Relaxed structures from a DFT study of Sb on P's site at the coherent twin boundary on (111) in GaP (F-43m); a rotation twin

They can include metastable forms, forms that only their symmetry keeps from distorting, and reference structures, such as a clean host or a free molecule. Many lattices were held, and may come from another functional. Learned potentials proposed many of the starting structures, and made any amorphous part.

A periodic cell with the fault and a point defect at one site (144 Ga, 143 P and 1 Sb atoms), relaxed in r2SCAN:
288
Lattice="11.5961 -6.695 0 0 13.3901 0 0 0 37.8991" pbc="T T T"
P 5.798 -3.348 2.349
P 9.664 -3.348 2.348
P 3.866 -0.031 2.304
P 7.734 -0.002 2.349
P 9.663 3.347 2.348
P 1.907 3.362 2.304
P 5.825 3.362 2.304
P 0 6.694 2.349
P 3.866 6.697 2.349
P 7.731 6.694 2.348
P 11.594 6.693 2.349
P 1.933 10.042 2.348
Ga 3.866 2.231 2.951
Ga 7.731 -4.464 3.137
Ga 11.595 -4.468 3.139
Ga 5.803 -1.115 3.14
Ga 9.666 -1.118 3.143
Ga 7.733 2.226 3.14
Ga 1.936 5.583 3.14
Ga 5.795 5.583 3.139
Ga 9.661 5.577 3.143
Ga 0 8.926 3.137
Ga 3.865 8.929 3.143
Ga 1.929 12.275 3.139
P 7.731 -4.464 5.505
P 11.545 -4.466 5.512
P 5.825 -1.158 5.512
P 9.67 -1.12 5.511
Sb 3.866 2.232 5.508
P 7.781 2.229 5.513
P 1.909 5.624 5.513
P 5.821 5.624 5.512
P 9.657 5.575 5.511
P 0 8.927 5.505
P 3.865 8.934 5.511
P 1.905 12.232 5.512
Ga 7.753 -2.254 6.303
Ga 3.865 -2.229 6.307
Ga 9.694 1.107 6.303
Ga 11.574 4.441 6.303
Ga 0.002 4.461 6.307
Ga 7.729 4.462 6.307
Ga 1.925 7.841 6.303
Ga 5.806 7.841 6.303
Ga 9.633 7.802 6.303
Ga 1.781 1.029 6.363
Ga 5.95 1.029 6.364
Ga 3.866 4.639 6.364
P 7.735 -2.232 8.672
P 11.592 -2.23 8.672
P 1.903 1.099 8.711
P 5.826 1.1 8.712
P 9.667 1.111 8.672
P 3.864 4.497 8.712
P 7.733 4.465 8.672
P 11.59 4.462 8.672
P 1.934 7.816 8.672
P 5.795 7.816 8.672
P 9.659 7.807 8.672
P 3.864 11.155 8.672
Ga 9.662 -3.353 9.468
Ga 5.803 -3.345 9.468
Ga 3.865 -0.006 9.463
Ga 7.751 -0.011 9.5
Ga 9.664 3.342 9.468
Ga 1.927 3.35 9.463
Ga 5.802 3.351 9.464
Ga 0.004 6.698 9.468
Ga 3.865 6.719 9.5
Ga 7.725 6.699 9.468
Ga 11.575 6.684 9.499
Ga 1.927 10.045 9.468
P 9.664 -3.35 11.847
P 5.799 -3.345 11.847
P 3.865 0 11.844
P 1.932 3.348 11.843
P 5.797 3.348 11.844
P 9.661 3.345 11.847
P 0.003 6.695 11.847
P 7.726 6.695 11.847
P 1.93 10.046 11.847
P 7.74 -0.006 11.869
P 3.864 6.707 11.869
P 11.585 6.689 11.869
Ga 3.864 -2.23 12.636
Ga 7.733 -2.238 12.645
Ga 1.93 1.115 12.635
Ga 5.798 1.115 12.635
Ga 9.669 1.116 12.645
Ga 0 4.462 12.636
Ga 3.864 4.465 12.635
Ga 7.729 4.463 12.636
Ga 11.592 4.457 12.645
Ga 1.928 7.817 12.645
Ga 5.8 7.817 12.645
Ga 9.655 7.811 12.645
P 3.865 -2.231 15.001
P 7.731 -2.235 15.008
P 1.932 1.116 15
P 5.797 1.116 15
P 9.666 1.116 15.008
P 0 4.463 15.001
P 3.865 4.463 15
P 7.729 4.463 15.001
P 11.594 4.46 15.008
P 1.929 7.813 15.008
P 5.799 7.813 15.008
P 9.66 7.811 15.008
Ga 7.73 -4.464 15.799
Ga 1.932 -1.116 15.788
Ga 5.797 -1.116 15.788
Ga 9.663 -1.117 15.79
Ga -0.001 2.231 15.788
Ga 3.864 2.231 15.787
Ga 7.73 2.231 15.788
Ga 1.932 5.579 15.788
Ga 5.797 5.579 15.788
Ga 9.661 5.578 15.79
Ga -0.001 8.927 15.799
Ga 3.864 8.927 15.79
P 5.796 -1.116 18.154
P 9.663 -1.118 18.156
P -0.001 2.231 18.154
P 3.864 2.23 18.153
P 7.729 2.23 18.154
P 11.595 2.231 18.162
P 1.932 5.577 18.154
P 5.797 5.578 18.154
P 9.661 5.577 18.156
P 3.864 8.927 18.156
P 7.73 8.926 18.162
P 1.932 12.273 18.154
Ga 5.796 -3.348 18.943
Ga 9.664 -3.349 18.944
Ga 3.864 -0.001 18.941
Ga 7.729 -0.002 18.941
Ga 1.932 3.346 18.941
Ga 5.796 3.346 18.941
Ga 9.66 3.346 18.943
Ga 0 6.693 18.943
Ga 3.864 6.694 18.941
Ga 7.729 6.693 18.944
Ga 11.595 6.694 18.941
Ga 1.932 10.042 18.944
P 5.797 -3.347 21.308
P 9.664 -3.348 21.308
P 0 -0.001 21.307
P 3.865 0 21.307
P 7.73 -0.001 21.306
P 1.933 3.347 21.306
P 5.797 3.347 21.307
P 9.662 3.347 21.308
P 0 6.694 21.308
P 3.865 6.695 21.306
P 7.73 6.694 21.308
P 1.933 10.043 21.308
Ga 9.663 -5.58 22.094
Ga 3.865 -2.231 22.095
Ga 7.731 -2.232 22.094
Ga 1.932 1.115 22.094
Ga 5.798 1.115 22.094
Ga 9.663 1.115 22.094
Ga 0.001 4.462 22.095
Ga 3.865 4.463 22.094
Ga 7.73 4.463 22.095
Ga 1.933 7.811 22.094
Ga 5.797 7.811 22.094
Ga -0.001 11.158 22.094
P 9.664 -5.58 24.459
P 3.865 -2.231 24.459
P 7.731 -2.232 24.459
P 1.933 1.116 24.459
P 5.798 1.116 24.46
P 9.663 1.115 24.459
P 0.001 4.463 24.459
P 3.865 4.463 24.459
P 7.73 4.463 24.46
P 1.933 7.811 24.459
P 5.798 7.811 24.459
P 0 11.158 24.459
Ga 7.731 -4.464 25.245
Ga 1.933 -1.116 25.246
Ga 5.798 -1.116 25.246
Ga 9.664 -1.116 25.246
Ga 0 2.232 25.246
Ga 3.865 2.231 25.247
Ga 7.731 2.231 25.246
Ga 1.933 5.579 25.246
Ga 5.798 5.579 25.246
Ga 9.663 5.579 25.246
Ga 0 8.927 25.245
Ga 3.865 8.927 25.246
P 7.731 -4.464 27.61
P 1.934 -1.116 27.61
P 5.798 -1.116 27.61
P 9.664 -1.116 27.61
P 0.001 2.232 27.61
P 3.866 2.231 27.611
P 7.731 2.232 27.61
P 1.933 5.579 27.61
P 5.799 5.578 27.61
P 9.664 5.579 27.61
P 0 8.927 27.61
P 3.866 8.927 27.61
Ga 5.799 -3.348 28.403
Ga 9.663 -3.348 28.403
Ga 0.001 0 28.401
Ga 3.866 0 28.404
Ga 7.731 0 28.401
Ga 1.933 3.347 28.404
Ga 5.799 3.347 28.404
Ga 9.664 3.347 28.403
Ga 0 6.695 28.403
Ga 3.866 6.694 28.401
Ga 7.731 6.695 28.403
Ga 1.933 10.042 28.402
P 5.799 -3.348 30.78
P 9.664 -3.348 30.78
P 0.002 0.001 30.777
P 3.866 0 30.781
P 7.73 0.001 30.777
P 1.933 3.347 30.781
P 5.799 3.347 30.781
P 9.665 3.347 30.78
P 0 6.695 30.78
P 3.866 6.693 30.776
P 7.732 6.695 30.78
P 1.933 10.042 30.78
Ga 7.732 -4.464 31.57
Ga 1.933 -1.117 31.568
Ga 5.799 -1.116 31.568
Ga 9.661 -1.115 31.565
Ga 0 2.231 31.568
Ga 3.866 2.231 31.571
Ga 7.732 2.231 31.568
Ga 1.934 5.579 31.568
Ga 5.799 5.58 31.568
Ga 9.667 5.58 31.566
Ga 0.001 8.927 31.57
Ga 3.866 8.923 31.565
P 7.731 -4.464 33.935
P 1.933 -1.117 33.932
P 5.798 -1.118 33.932
P 9.658 -1.113 33.928
P 0 2.232 33.932
P 3.866 2.231 33.936
P 7.732 2.232 33.932
P 1.932 5.579 33.932
P 5.8 5.579 33.932
P 9.671 5.582 33.928
P 0.001 8.926 33.935
P 3.866 8.919 33.928
Ga 9.665 -5.578 34.723
Ga 7.73 -2.232 34.723
Ga 11.59 -2.228 34.709
Ga 1.932 1.115 34.72
Ga 5.801 1.114 34.72
Ga 9.663 1.116 34.723
Ga 3.866 4.465 34.72
Ga 7.739 4.467 34.708
Ga 1.933 7.809 34.723
Ga 5.799 7.809 34.723
Ga 3.866 11.149 34.709
Ga 0.002 11.158 34.723
P 9.665 -5.578 37.09
P 7.728 -2.232 37.09
P 11.581 -2.223 37.069
P 1.933 1.115 37.085
P 5.799 1.115 37.085
P 9.662 1.117 37.09
P 3.866 4.463 37.085
P 7.747 4.472 37.069
P 1.932 7.808 37.09
P 5.8 7.808 37.09
P 3.866 11.139 37.069
P 0.003 11.158 37.091
Ga 3.866 -0.025 37.847
Ga 1.913 3.359 37.847
Ga 5.819 3.359 37.847
Ga 9.662 -3.347 37.879
Ga 0.002 0 37.879
Ga 7.73 0 37.879
Ga 11.594 0 37.879
Ga 9.666 3.349 37.879
Ga 3.866 6.693 37.879
Ga 7.734 6.695 37.879
Ga 1.934 10.039 37.879
Ga 5.798 10.039 37.879

A periodic cell with the fault and a point defect at one site (144 Ga, 143 P and 1 Sb atoms), relaxed in r2SCAN:
288
Lattice="11.5961 -6.695 0 0 13.3901 0 0 0 37.8991" pbc="T T T"
P 9.663 -3.349 2.35
P 9.661 3.346 2.35
P -0.001 6.693 2.35
P 7.729 6.693 2.35
P 1.932 10.041 2.35
P 5.796 10.041 2.35
P 3.864 -0.001 2.351
P 7.729 -0.002 2.351
P 1.931 3.346 2.351
P 5.796 3.346 2.351
P 3.864 6.693 2.351
P 11.595 6.693 2.351
Ga 11.595 -4.465 3.138
Ga 5.797 -1.117 3.138
Ga 9.662 -1.118 3.137
Ga 3.864 2.23 3.139
Ga 7.73 2.23 3.138
Ga 1.932 5.577 3.138
Ga 5.797 5.578 3.138
Ga 9.662 5.577 3.137
Ga -0.001 8.925 3.134
Ga 3.864 8.925 3.137
Ga 7.73 8.925 3.134
Ga 1.931 12.273 3.138
P 11.594 -4.467 5.504
P 5.796 -1.119 5.503
P 9.661 -1.119 5.502
P 3.863 2.228 5.504
P 7.729 2.229 5.504
P 11.594 2.228 5.498
P 1.931 5.576 5.504
P 5.796 5.576 5.504
P 9.662 5.576 5.502
P 3.864 8.923 5.502
P 7.729 8.924 5.498
P 1.931 12.271 5.504
Ga 7.729 -2.237 6.287
Ga 11.594 -2.235 6.29
Ga 1.931 1.113 6.292
Ga 5.796 1.112 6.291
Ga 9.663 1.114 6.287
Ga 3.864 4.46 6.291
Ga 7.73 4.461 6.29
Ga 11.594 4.458 6.287
Ga 1.93 7.809 6.287
Ga 5.798 7.809 6.287
Ga 9.66 7.809 6.287
Ga 3.863 11.154 6.29
P 7.73 -2.239 8.651
P 11.593 -2.235 8.655
P 1.93 1.111 8.656
P 5.797 1.111 8.655
P 9.665 1.113 8.651
P 3.864 4.461 8.655
P 7.731 4.461 8.655
P 11.593 4.455 8.651
P 1.928 7.809 8.651
P 5.8 7.81 8.651
P 9.658 7.808 8.651
P 3.863 11.153 8.655
Ga 9.662 -3.352 9.45
Ga 3.864 -0.006 9.447
Ga 7.736 -0.007 9.435
Ga 1.929 3.345 9.447
Ga 5.798 3.345 9.446
Ga 9.661 3.343 9.45
Ga -0.001 6.691 9.449
Ga 3.864 6.699 9.436
Ga 7.728 6.692 9.45
Ga 11.588 6.687 9.436
Ga 1.93 10.039 9.45
Ga 5.797 10.04 9.449
P 9.663 -3.354 11.829
P 3.863 -0.004 11.824
P 7.745 -0.013 11.808
P 1.93 3.344 11.824
P 5.797 3.344 11.823
P 9.66 3.341 11.829
P 0.001 6.691 11.828
P 3.864 6.71 11.808
P 7.726 6.692 11.829
P 11.578 6.682 11.808
P 1.929 10.04 11.829
P 5.798 10.041 11.828
Ga 7.731 -2.236 12.619
Ga 1.91 1.1 12.588
Ga 5.816 1.1 12.588
Ga 9.663 1.11 12.619
Ga -0.001 4.459 12.619
Ga 3.863 4.483 12.588
Ga 7.728 4.459 12.618
Ga 11.592 4.458 12.62
Ga 1.931 7.809 12.619
Ga 5.796 7.81 12.619
Ga 9.659 7.805 12.619
Ga 3.863 11.155 12.618
P 1.905 1.098 14.943
P 5.823 1.098 14.943
P 3.864 4.49 14.942
P 7.729 -2.234 14.986
P 11.592 -2.233 14.986
P 9.662 1.113 14.986
P 7.732 4.462 14.986
P 11.595 4.461 14.987
P 1.932 7.807 14.986
P 5.797 7.808 14.986
P 9.662 7.808 14.986
P 3.864 11.152 14.986
Ga 3.864 2.228 15.59
Ga 11.593 -4.461 15.777
Ga 5.793 -1.122 15.777
Ga 9.659 -1.117 15.78
Ga 7.731 2.234 15.777
Ga 1.927 5.575 15.777
Ga 5.801 5.576 15.777
Ga 9.664 5.578 15.781
Ga -0.001 8.924 15.775
Ga 3.864 8.921 15.78
Ga 7.73 8.924 15.774
Ga 1.935 12.268 15.777
P 7.731 -4.464 18.143
P 9.656 -1.113 18.149
Sb 3.865 2.231 18.148
P 5.826 5.621 18.15
P 9.67 5.582 18.15
P 0 8.925 18.143
P 3.865 8.918 18.149
P 11.546 -4.461 18.15
P 5.819 -1.161 18.15
P 7.781 2.234 18.15
P 1.905 5.62 18.15
P 1.91 12.228 18.15
Ga 9.633 -3.34 18.942
Ga 0.003 0.001 18.945
Ga 7.727 0.001 18.944
Ga 11.574 0.02 18.942
Ga 9.694 3.355 18.941
Ga 3.865 6.69 18.944
Ga 7.753 6.716 18.941
Ga 1.924 10.011 18.942
Ga 5.805 10.012 18.941
Ga 3.865 -0.176 19.005
Ga 1.781 3.434 19.004
Ga 5.949 3.434 19.003
P 9.661 -3.342 21.312
P -0.001 0 21.311
P 7.734 0 21.31
P 11.592 0.002 21.312
P 9.668 3.352 21.312
P 3.867 6.699 21.311
P 7.737 6.697 21.312
P 1.936 10.039 21.312
P 5.798 10.039 21.312
P 3.866 -0.032 21.354
P 1.905 3.365 21.354
P 5.828 3.366 21.353
Ga 9.664 -5.574 22.102
Ga 7.728 -2.232 22.102
Ga 11.577 -2.219 22.135
Ga 1.929 1.114 22.1
Ga 5.804 1.114 22.099
Ga 9.664 1.121 22.102
Ga 3.866 4.47 22.1
Ga 7.752 4.476 22.134
Ga 1.93 7.81 22.102
Ga 5.803 7.81 22.102
Ga 3.866 11.136 22.135
Ga 0.005 11.157 22.102
P 9.668 -5.575 24.47
P 7.731 -2.228 24.469
P 11.587 -2.222 24.493
P 1.934 1.118 24.469
P 5.801 1.118 24.468
P 9.664 1.12 24.469
P 3.868 4.467 24.468
P 7.744 4.472 24.492
P 1.934 7.811 24.47
P 5.801 7.811 24.469
P 3.868 11.148 24.493
P 0.004 11.162 24.469
Ga 7.733 -4.461 25.257
Ga 1.935 -1.114 25.261
Ga 5.8 -1.113 25.261
Ga 9.656 -1.108 25.269
Ga 0.002 2.235 25.261
Ga 3.867 2.234 25.255
Ga 7.733 2.234 25.261
Ga 1.935 5.582 25.261
Ga 5.8 5.582 25.261
Ga 9.675 5.587 25.269
Ga 0.002 8.929 25.257
Ga 3.867 8.918 25.269
P 7.734 -4.461 27.622
P 1.936 -1.113 27.625
P 5.802 -1.112 27.625
P 9.662 -1.111 27.631
P 0.004 2.234 27.625
P 3.869 2.235 27.621
P 7.734 2.234 27.625
P 1.937 5.582 27.626
P 5.801 5.583 27.625
P 9.671 5.585 27.631
P 0.003 8.93 27.622
P 3.869 8.925 27.631
Ga 5.802 -3.345 28.416
Ga 9.667 -3.345 28.417
Ga 0.006 0.004 28.422
Ga 3.869 0.003 28.416
Ga 7.731 0.005 28.423
Ga 1.937 3.35 28.416
Ga 5.801 3.351 28.416
Ga 9.667 3.35 28.417
Ga 0.003 6.698 28.416
Ga 3.869 6.695 28.423
Ga 7.735 6.698 28.416
Ga 1.936 10.045 28.416
P 5.801 -3.344 30.793
P 9.666 -3.345 30.794
P 0.003 0.004 30.798
P 3.868 0.004 30.793
P 7.733 0.004 30.798
P 1.936 3.351 30.794
P 5.8 3.351 30.794
P 9.666 3.351 30.794
P 0.003 6.699 30.794
P 3.868 6.698 30.798
P 7.733 6.699 30.794
P 1.935 10.046 30.793
Ga 7.733 -4.46 31.583
Ga 1.936 -1.113 31.584
Ga 5.8 -1.112 31.584
Ga 9.667 -1.113 31.583
Ga 0.003 2.236 31.584
Ga 3.868 2.235 31.583
Ga 7.733 2.236 31.584
Ga 1.935 5.582 31.584
Ga 5.801 5.582 31.584
Ga 9.665 5.582 31.583
Ga 0.002 8.93 31.583
Ga 3.868 8.931 31.583
P 7.732 -4.461 33.946
P 1.934 -1.113 33.947
P 5.799 -1.114 33.947
P 9.665 -1.114 33.946
P 0.001 2.234 33.947
P 3.867 2.234 33.947
P 7.732 2.234 33.947
P 1.934 5.582 33.947
P 5.799 5.582 33.947
P 9.664 5.582 33.946
P 0.001 8.929 33.946
P 3.867 8.93 33.946
Ga 9.664 -5.577 34.732
Ga 3.866 -2.229 34.733
Ga 7.732 -2.229 34.732
Ga 1.934 1.118 34.733
Ga 5.799 1.118 34.733
Ga 9.665 1.118 34.732
Ga 0.001 4.466 34.733
Ga 3.866 4.466 34.733
Ga 7.732 4.466 34.733
Ga 1.934 7.814 34.732
Ga 5.799 7.813 34.732
Ga 0.001 11.161 34.732
P 9.663 -5.579 37.097
P 3.865 -2.231 37.098
P 7.731 -2.231 37.097
P 1.933 1.116 37.098
P 5.798 1.116 37.098
P 9.663 1.116 37.097
P 0 4.464 37.098
P 3.865 4.464 37.098
P 7.73 4.464 37.098
P 1.933 7.812 37.097
P 5.798 7.811 37.097
P 0 11.159 37.097
Ga 5.798 -3.347 37.884
Ga 9.664 -3.347 37.884
Ga 0 0 37.885
Ga 3.865 0.001 37.885
Ga 7.731 0 37.884
Ga 1.933 3.348 37.885
Ga 5.798 3.348 37.885
Ga 9.663 3.348 37.884
Ga 0 6.695 37.884
Ga 3.865 6.696 37.885
Ga 7.731 6.695 37.884
Ga 1.933 10.043 37.884

A periodic cell with the fault and a point defect at one site (144 Ga, 143 P and 1 Sb atoms), relaxed in r2SCAN:
288
Lattice="11.5961 -6.695 0 0 13.3901 0 0 0 37.8991" pbc="T T T"
P 7.732 -0.001 2.348
P 3.866 6.695 2.348
P 5.805 -3.352 2.355
P 9.642 -3.303 2.355
Sb 0.001 0 2.354
P 3.917 -0.003 2.356
P 5.793 3.344 2.355
P 9.637 3.305 2.355
P 1.957 3.392 2.356
P 0.001 6.702 2.355
P 7.681 6.692 2.356
P 1.961 10.001 2.356
Ga 5.829 -1.124 3.148
Ga 9.657 -1.087 3.148
Ga 7.71 2.21 3.147
Ga 1.942 5.609 3.148
Ga 5.769 5.571 3.148
Ga 3.888 8.905 3.148
Ga 7.735 -4.465 3.151
Ga 2.085 -1.203 3.21
Ga 3.864 2.23 3.151
Ga 0.001 2.407 3.21
Ga 9.513 5.492 3.21
Ga 0.001 8.93 3.151
P 7.73 -4.462 5.517
P 5.803 -1.119 5.518
P 9.665 -1.11 5.518
P 3.868 2.233 5.518
P 7.726 2.231 5.518
P 1.932 5.585 5.518
P 5.794 5.576 5.518
P 0 8.925 5.518
P 3.871 8.925 5.518
P 1.962 -1.132 5.56
P 0.001 2.265 5.56
P 9.635 5.563 5.559
Ga 9.659 -5.576 6.306
Ga 3.887 -2.243 6.34
Ga 7.736 -2.229 6.308
Ga 1.938 1.119 6.306
Ga 5.798 1.111 6.308
Ga 9.66 1.119 6.308
Ga 0.001 4.488 6.34
Ga 3.861 4.466 6.308
Ga 7.71 4.452 6.34
Ga 1.937 7.814 6.308
Ga 5.799 7.807 6.308
Ga 0.001 11.153 6.306
P 9.663 -5.578 8.674
P 3.877 -2.238 8.696
P 7.734 -2.232 8.675
P 1.934 1.117 8.674
P 5.797 1.114 8.675
P 9.663 1.119 8.675
P 0 4.477 8.696
P 3.863 4.463 8.675
P 7.72 4.457 8.696
P 1.934 7.814 8.675
P 5.8 7.809 8.675
P 0 11.158 8.674
Ga 5.808 -3.352 9.479
Ga 9.664 -3.346 9.471
Ga 0 0.001 9.467
Ga 3.866 0 9.471
Ga 7.731 0.001 9.469
Ga 1.933 3.349 9.471
Ga 5.789 3.343 9.479
Ga 9.663 3.348 9.471
Ga 0 6.706 9.479
Ga 3.866 6.696 9.469
Ga 7.73 6.695 9.471
Ga 1.934 10.043 9.471
P 9.663 -3.348 11.848
P 0 0 11.845
P 3.865 0 11.848
P 7.731 0 11.847
P 1.933 3.347 11.848
P 9.664 3.347 11.848
P 3.865 6.695 11.847
P 7.731 6.695 11.848
P 1.932 10.042 11.848
P 5.801 -3.35 11.854
P 5.795 3.346 11.854
P 0 6.699 11.854
Ga 9.664 -5.58 12.637
Ga 3.865 -2.232 12.636
Ga 7.732 -2.231 12.639
Ga 1.932 1.115 12.637
Ga 5.797 1.114 12.639
Ga 9.662 1.117 12.639
Ga 0 4.463 12.636
Ga 3.863 4.464 12.639
Ga 7.73 4.463 12.636
Ga 1.934 7.812 12.639
Ga 5.798 7.809 12.639
Ga 0 11.159 12.637
P 9.663 -5.58 15.001
P 3.865 -2.232 15
P 7.731 -2.231 15.002
P 1.932 1.115 15.001
P 5.798 1.115 15.002
P 9.662 1.116 15.002
P -0.001 4.464 15
P 3.864 4.464 15.002
P 7.73 4.463 15
P 1.933 7.811 15.002
P 5.797 7.81 15.002
P -0.001 11.159 15.001
Ga 7.731 -4.464 15.787
Ga 1.932 -1.116 15.787
Ga 5.797 -1.116 15.788
Ga 9.663 -1.116 15.788
Ga -0.001 2.232 15.787
Ga 3.864 2.231 15.787
Ga 7.73 2.232 15.788
Ga 1.932 5.579 15.788
Ga 5.798 5.579 15.788
Ga 9.662 5.579 15.787
Ga -0.001 8.927 15.787
Ga 3.865 8.927 15.788
P 7.73 -4.463 18.152
P 1.932 -1.115 18.152
P 5.797 -1.116 18.153
P 9.663 -1.115 18.153
P -0.001 2.232 18.152
P 3.864 2.232 18.152
P 7.73 2.232 18.153
P 1.932 5.58 18.153
P 5.797 5.58 18.153
P 9.662 5.58 18.152
P -0.001 8.927 18.152
P 3.865 8.928 18.153
Ga 5.797 -3.347 18.94
Ga 9.662 -3.347 18.939
Ga -0.001 0 18.94
Ga 3.864 0 18.939
Ga 7.73 0 18.939
Ga 1.931 3.348 18.939
Ga 5.797 3.348 18.94
Ga 9.662 3.348 18.939
Ga -0.001 6.696 18.94
Ga 3.864 6.696 18.939
Ga 7.73 6.695 18.939
Ga 1.932 10.043 18.939
P 5.798 -3.347 21.304
P 9.663 -3.347 21.304
P 0 0 21.305
P 3.865 0 21.304
P 7.73 0 21.304
P 1.932 3.348 21.304
P 5.798 3.348 21.305
P 9.663 3.348 21.304
P 0 6.695 21.304
P 3.865 6.695 21.304
P 7.731 6.695 21.304
P 1.932 10.043 21.304
Ga 9.663 -5.579 22.092
Ga 3.865 -2.231 22.091
Ga 7.73 -2.231 22.091
Ga 1.932 1.116 22.092
Ga 5.798 1.116 22.091
Ga 9.663 1.116 22.091
Ga -0.001 4.463 22.091
Ga 3.865 4.464 22.091
Ga 7.73 4.464 22.091
Ga 1.932 7.811 22.091
Ga 5.798 7.811 22.091
Ga -0.001 11.158 22.092
P 9.663 -5.579 24.457
P 3.865 -2.231 24.456
P 7.73 -2.232 24.455
P 1.933 1.116 24.457
P 5.798 1.117 24.455
P 9.664 1.116 24.455
P 0 4.464 24.456
P 3.865 4.463 24.455
P 7.731 4.464 24.456
P 1.932 7.811 24.455
P 5.798 7.812 24.455
P 0 11.159 24.457
Ga 7.731 -4.463 25.243
Ga 1.933 -1.116 25.244
Ga 5.798 -1.115 25.241
Ga 9.662 -1.116 25.241
Ga 0 2.232 25.244
Ga 3.865 2.232 25.243
Ga 7.731 2.231 25.242
Ga 1.933 5.579 25.242
Ga 5.798 5.58 25.242
Ga 9.663 5.579 25.244
Ga 0 8.927 25.243
Ga 3.865 8.926 25.241
P 7.73 -4.463 27.607
P 1.933 -1.115 27.608
P 5.799 -1.114 27.605
P 9.662 -1.116 27.605
P 0 2.232 27.608
P 3.866 2.232 27.607
P 7.732 2.231 27.605
P 1.934 5.579 27.605
P 5.798 5.581 27.605
P 9.664 5.58 27.608
P 0 8.927 27.607
P 3.865 8.926 27.605
Ga 5.795 -3.346 28.395
Ga 9.663 -3.347 28.399
Ga 0 0 28.401
Ga 3.866 0 28.399
Ga 7.731 0 28.4
Ga 1.933 3.348 28.399
Ga 5.801 3.349 28.395
Ga 9.663 3.347 28.399
Ga 0 6.692 28.395
Ga 3.865 6.695 28.4
Ga 7.73 6.695 28.399
Ga 1.933 10.042 28.399
P 5.793 -3.344 30.771
P 9.663 -3.347 30.775
P 0.001 0 30.779
P 3.867 0.001 30.776
P 7.731 0 30.778
P 1.935 3.348 30.776
P 9.664 3.347 30.776
P 5.805 3.351 30.771
P 0.001 6.688 30.771
P 3.866 6.695 30.778
P 7.73 6.696 30.776
P 1.933 10.042 30.776
Ga 7.725 -4.459 31.555
Ga 1.935 -1.117 31.565
Ga 5.798 -1.114 31.568
Ga 9.664 -1.117 31.568
Ga 0.001 2.234 31.565
Ga 3.873 2.236 31.555
Ga 7.733 2.232 31.568
Ga 1.934 5.579 31.568
Ga 5.799 5.581 31.568
Ga 9.663 5.579 31.565
Ga 0.001 8.919 31.555
Ga 3.865 8.927 31.568
P 7.717 -4.455 33.914
P 1.934 -1.117 33.929
P 5.798 -1.115 33.934
P 9.664 -1.118 33.934
P 0.001 2.232 33.929
P 3.881 2.24 33.914
P 7.734 2.231 33.934
P 1.935 5.577 33.934
P 5.8 5.581 33.934
P 9.664 5.579 33.929
P 0.001 8.909 33.914
P 3.864 8.926 33.934
Ga 9.645 -5.568 34.691
Ga 3.866 -2.231 34.722
Ga 7.73 -2.231 34.722
Ga 1.954 1.127 34.691
Ga 5.801 1.117 34.722
Ga 9.665 1.113 34.722
Ga 0.001 4.462 34.722
Ga 3.868 4.464 34.722
Ga 7.733 4.464 34.722
Ga 1.934 7.809 34.722
Ga 5.798 7.812 34.722
Ga 0.001 11.135 34.692
P 9.639 -5.565 37.047
P 1.96 1.13 37.047
P 0.001 11.128 37.048
P 3.87 -2.234 37.091
P 7.733 -2.233 37.09
P 5.799 1.115 37.09
P 9.665 1.116 37.09
P 0.001 4.467 37.091
P 3.866 4.463 37.09
P 7.729 4.461 37.091
P 1.934 7.811 37.09
P 5.8 7.81 37.09
Ga 0.002 -0.001 37.695
Ga 5.803 -3.35 37.885
Ga 9.669 -3.344 37.882
Ga 3.868 -0.006 37.882
Ga 7.732 -0.001 37.879
Ga 5.796 3.345 37.885
Ga 9.66 3.348 37.881
Ga 1.93 3.351 37.882
Ga 0.001 6.698 37.885
Ga 3.867 6.695 37.879
Ga 7.731 6.689 37.882
Ga 1.939 10.044 37.882
